Relaxed surfaces of CuInO2 (R-3m)

Miller indices refer to the conventional cell with roughly a = 3.3 Å, c = 17.4 Å. A slab's termination, or an adsorbate's site, needn't be the most stable one. Unless it was free, the lattice is the bulk crystal's, which may come from another functional.

A (01-12) slab with H2O added as an adsorbate (6 Cu, 2 H, 6 In and 13 O atoms), relaxed in r2SCAN with the first 8 atoms held:
27
Lattice="-6.6146 0 0 -3.3073 -6.0803 0 0 0 20.9273" pbc="T T F"
O -6.614 -3.499 5.968
O -3.306 -3.5 5.966
In -8.267 -4.636 6.562
In -4.96 -4.635 6.563
Cu -6.617 -1.768 6.557
Cu -3.308 -1.769 6.554
O -6.615 -6.061 6.999
O -3.309 -6.06 7
O -8.281 -4.453 8.705
O -4.975 -4.43 8.711
In -6.649 -5.746 9.213
In -3.339 -5.75 9.207
Cu -1.683 -2.706 9.174
Cu -4.992 -2.695 9.271
O -1.707 -0.971 9.683
O -5.013 -0.945 9.781
O -6.608 -5.381 11.41
O -3.412 -5.398 11.394
Cu -6.609 -3.592 11.836
Cu -3.49 -3.614 11.832
In -1.738 -0.791 11.822
In -5.048 -0.665 11.958
O -3.418 -1.893 12.42
O -6.703 -1.885 12.464
H -7.593 -4.773 13.645
H -9.107 -4.857 13.804
O -8.306 -5.403 13.871

A (01-12) slab with H2O added as an adsorbate (6 Cu, 2 H, 6 In and 13 O atoms), relaxed in r2SCAN with the first 8 atoms held:
27
Lattice="-6.6146 0 0 -3.3073 -6.0803 0 0 0 20.9273" pbc="T T F"
O -6.614 -3.499 5.968
O -3.306 -3.5 5.966
In -8.267 -4.636 6.562
In -4.96 -4.635 6.563
Cu -6.617 -1.768 6.557
Cu -3.308 -1.769 6.554
O -6.615 -6.061 6.999
O -3.309 -6.06 7
O -8.268 -4.451 8.707
O -4.961 -4.429 8.713
In -6.617 -5.745 9.213
In -3.306 -5.744 9.214
Cu -1.653 -2.704 9.185
Cu -4.962 -2.693 9.278
O -1.654 -0.965 9.687
O -4.961 -0.941 9.784
O -6.561 -5.378 11.405
O -3.361 -5.378 11.406
Cu -6.525 -3.586 11.825
Cu -3.397 -3.586 11.827
In -1.654 -0.776 11.828
In -4.961 -0.652 11.965
O -6.605 -1.875 12.451
O -3.318 -1.874 12.452
H -9.026 -4.797 13.74
H -7.505 -4.806 13.748
O -8.269 -5.392 13.889

A (01-12) slab with NH3 added as an adsorbate (6 Cu, 3 H, 6 In, 1 N and 12 O atoms), relaxed in r2SCAN with the first 8 atoms held:
28
Lattice="-6.6146 0 0 -3.3073 -6.0803 0 0 0 20.9273" pbc="T T F"
O -6.614 -3.499 5.968
O -3.306 -3.5 5.966
In -8.267 -4.636 6.562
In -4.96 -4.635 6.563
Cu -6.617 -1.768 6.557
Cu -3.308 -1.769 6.554
O -6.615 -6.061 6.999
O -3.309 -6.06 7
O -4.971 -4.454 8.703
O -8.278 -4.428 8.709
In -6.643 -5.746 9.208
In -3.339 -5.743 9.214
Cu -4.987 -2.71 9.179
Cu -1.681 -2.699 9.292
O -5.012 -0.973 9.679
O -1.703 -0.945 9.792
O -6.716 -5.384 11.386
O -3.29 -5.371 11.402
Cu -6.79 -3.598 11.832
Cu -3.294 -3.578 11.83
In -5.035 -0.787 11.812
In -1.731 -0.648 11.963
O -6.711 -1.883 12.45
O -3.393 -1.878 12.488
H -5.734 -4.85 13.913
N -5.024 -5.575 13.983
H -4.131 -5.103 14.084
H -1.895 -0.061 14.803

A (01-12) slab with NH3 added as an adsorbate (6 Cu, 3 H, 6 In, 1 N and 12 O atoms), relaxed in r2SCAN with the first 8 atoms held:
28
Lattice="-6.6146 0 0 -3.3073 -6.0803 0 0 0 20.9273" pbc="T T F"
O -6.614 -3.499 5.968
O -3.306 -3.5 5.966
In -8.267 -4.636 6.562
In -4.96 -4.635 6.563
Cu -6.617 -1.768 6.557
Cu -3.308 -1.769 6.554
O -6.615 -6.061 6.999
O -3.309 -6.06 7
O -4.962 -4.453 8.707
O -8.269 -4.428 8.712
In -6.613 -5.743 9.214
In -3.31 -5.742 9.214
Cu -4.962 -2.705 9.18
Cu -1.654 -2.694 9.281
O -4.961 -0.967 9.682
O -1.654 -0.942 9.792
O -6.671 -5.378 11.403
O -3.252 -5.377 11.401
Cu -6.694 -3.588 11.843
Cu -3.228 -3.588 11.841
In -4.962 -0.782 11.816
In -1.654 -0.647 11.968
O -6.619 -1.878 12.481
O -3.304 -1.878 12.48
N -4.953 -5.578 13.998
H -4.177 -4.921 13.963
H -5.803 -5.024 14.055
H -1.563 -0.082 14.82

A (01-12) slab (6 Cu, 6 In and 12 O atoms), relaxed in r2SCAN with the first 8 atoms held:
24
Lattice="-6.6146 0 0 -3.3073 -6.0803 0 0 0 20.9273" pbc="T T F"
O -6.614 -3.499 5.968
O -3.306 -3.5 5.966
In -8.267 -4.636 6.562
In -4.96 -4.635 6.563
Cu -6.617 -1.768 6.557
Cu -3.308 -1.769 6.554
O -6.615 -6.061 6.999
O -3.309 -6.06 7
O -8.268 -4.443 8.71
O -4.962 -4.443 8.711
In -6.615 -5.739 9.215
In -3.308 -5.738 9.216
Cu -4.962 -2.702 9.228
Cu -1.653 -2.701 9.225
O -4.961 -0.954 9.719
O -1.654 -0.953 9.723
O -6.616 -5.408 11.43
O -3.306 -5.408 11.43
Cu -6.62 -3.619 11.875
Cu -3.303 -3.619 11.876
In -4.961 -0.753 11.867
In -1.654 -0.752 11.871
O -6.615 -1.888 12.464
O -3.307 -1.888 12.464
